Relaxed surfaces of ZrB (Fm-3m)

Miller indices refer to the conventional cell with roughly a = 4.9 Å. A slab's termination, or an adsorbate's site, needn't be the most stable one. Unless it was free, the lattice is the bulk crystal's, which may come from another functional.

A (211) slab (15 B and 15 Zr atoms), relaxed in r2SCAN with the first 12 atoms held:
30
Lattice="3.4733 0 0 0 8.5078 0 0 0 30.0399" pbc="T T F"
Zr 1.737 0 12.513
B 1.737 4.254 12.513
B 0 1.418 13.516
Zr 0 5.672 13.516
Zr 1.737 2.836 14.519
B 1.737 7.09 14.519
Zr 0 0 15.521
B 0 4.254 15.521
B 1.737 1.418 16.524
Zr 1.737 5.672 16.524
Zr 0 2.836 17.527
B 0 7.09 17.527
Zr 1.737 3.657 8.55
B 0 5.728 8.505
B 1.737 6.199 8.465
B 0 2.116 9.261
Zr 0 8.169 9.419
B 1.737 1.561 9.821
Zr 1.737 5.78 10.792
B 0 7.175 11.51
Zr 0 2.829 11.596
B 1.737 4.271 18.509
Zr 1.737 0.009 18.564
Zr 0 5.689 19.535
B 0 1.442 19.628
Zr 1.737 2.923 20.452
B 1.737 7.107 20.657
Zr 0 8.446 21.355
B 0 4.269 21.618
Zr 1.737 5.563 22.381

A (211) slab (15 B and 15 Zr atoms), relaxed in r2SCAN:
30
Lattice="3.4733 0 0 0 8.5078 0 0 0 29.0372" pbc="T T F"
Zr 0 0.017 7.655
B 0 4.449 7.866
B 1.737 1.26 8.427
Zr 1.737 5.74 8.626
Zr 0 2.754 9.482
B 0 7.114 9.483
B 1.737 4.193 10.467
Zr 1.737 8.495 10.542
B 0 1.436 11.522
Zr 0 5.657 11.483
Zr 1.737 2.845 12.493
B 1.737 7.077 12.527
B 0 4.263 13.51
Zr 0 8.5 13.504
B 1.737 1.418 14.519
Zr 1.737 5.672 14.519
Zr 0 2.844 15.533
B 0 7.08 15.527
B 1.737 4.266 16.51
Zr 1.737 8.499 16.544
B 0 1.4 17.515
Zr 0 5.686 17.554
Zr 1.737 2.849 18.496
B 1.737 7.151 18.57
Zr 0 0.082 19.555
B 0 4.23 19.555
Zr 1.737 5.603 20.411
B 1.737 1.576 20.61
B 0 6.895 21.171
Zr 0 2.819 21.382

A (311) slab (22 B and 22 Zr atoms), relaxed in r2SCAN:
44
Lattice="3.4733 0 0 0 11.5197 0 0 0 31.2912" pbc="T T F"
Zr 1.737 2.9 8.001
Zr 0 8.368 8.389
B 1.737 9.801 8.83
B 0 4.002 8.961
B 0 2.152 9.289
Zr 0 11.312 9.677
Zr 1.737 5.665 9.841
B 1.737 1.634 10.004
B 0 7.246 10.376
Zr 1.737 8.837 11.174
Zr 0 3.214 11.365
B 0 10.469 11.884
B 1.737 4.726 11.986
Zr 1.737 0.534 12.584
Zr 0 6.281 12.693
B 0 2.04 13.433
B 1.737 7.855 13.43
Zr 0 9.455 14.122
Zr 1.737 3.655 14.19
B 0 5.235 14.943
B 1.737 11.004 14.861
Zr 0 1.047 15.646
Zr 1.737 6.807 15.646
B 0 8.379 16.348
B 1.737 2.61 16.43
Zr 1.737 9.959 17.101
Zr 0 4.159 17.169
B 0 0.054 17.858
B 1.737 5.759 17.861
Zr 0 7.334 18.598
Zr 1.737 1.56 18.707
B 1.737 8.888 19.305
B 0 3.145 19.407
Zr 0 10.4 19.927
Zr 1.737 4.777 20.118
B 0 6.368 20.915
B 1.737 0.461 21.287
Zr 1.737 7.949 21.45
Zr 0 2.302 21.614
B 0 11.463 22.003
B 0 9.612 22.33
B 1.737 3.814 22.462
Zr 0 5.246 22.902
Zr 1.737 10.714 23.291

A (311) slab (33 B and 33 Zr atoms), relaxed in r2SCAN with the first 33 atoms held:
66
Lattice="6.0159 0 0 3.008 9.9763 0 0 0 31.2912" pbc="T T F"
B 3.008 0.907 11.943
B 4.011 4.232 11.943
B 5.013 7.558 11.943
Zr 5.013 2.116 12.684
Zr 6.016 5.442 12.684
Zr 7.019 8.767 12.684
B 0 0 13.424
B 1.003 3.325 13.424
B 2.005 6.651 13.424
Zr 2.005 1.209 14.165
Zr 3.008 4.535 14.165
Zr 4.011 7.86 14.165
B 4.011 2.418 14.905
B 5.013 5.744 14.905
B 6.016 9.069 14.905
Zr 5.013 0.302 15.646
Zr 6.016 3.628 15.646
Zr 7.019 6.953 15.646
B 1.003 1.512 16.386
B 2.005 4.837 16.386
B 3.008 8.162 16.386
Zr 3.008 2.721 17.127
Zr 4.011 6.046 17.127
Zr 5.013 9.372 17.127
B 4.011 0.605 17.867
B 5.013 3.93 17.867
B 6.016 7.255 17.867
Zr 6.016 1.814 18.608
Zr 7.019 5.139 18.608
Zr 8.021 8.465 18.608
B 2.005 3.023 19.348
B 3.008 6.349 19.348
B 4.011 9.674 19.348
Zr 1.197 1.445 7.93
Zr 3.096 8.031 8.243
Zr 2.087 4.956 8.267
B 2.691 2.83 8.919
B 3.975 6.075 8.887
B 4.743 9.449 8.936
B 6.037 0.11 9.328
B 6.969 3.216 9.327
Zr 3.788 0.689 9.768
Zr 4.782 3.965 9.765
Zr 5.938 7.291 9.794
B 6.027 1.803 9.954
B 6.927 4.938 10.221
B 8.071 8.696 10.179
Zr 2.973 6.371 11.166
Zr 2.038 3.027 11.366
Zr 4.052 9.643 11.358
Zr 4.969 7.582 19.923
Zr 3.012 0.885 20.113
Zr 4.047 4.229 20.104
B 5.047 2.087 20.898
B 6.077 5.629 21.081
B 6.957 8.601 21.106
Zr 1.038 3.339 21.477
Zr 2.229 6.596 21.545
Zr 3.068 9.932 21.494
B 6.033 7.262 21.92
B 1.982 1.262 22.393
B 3.039 4.451 22.382
B 4.343 7.748 22.36
Zr 3.914 2.406 22.88
Zr 4.896 5.587 23.036
Zr 5.907 9.287 23.044
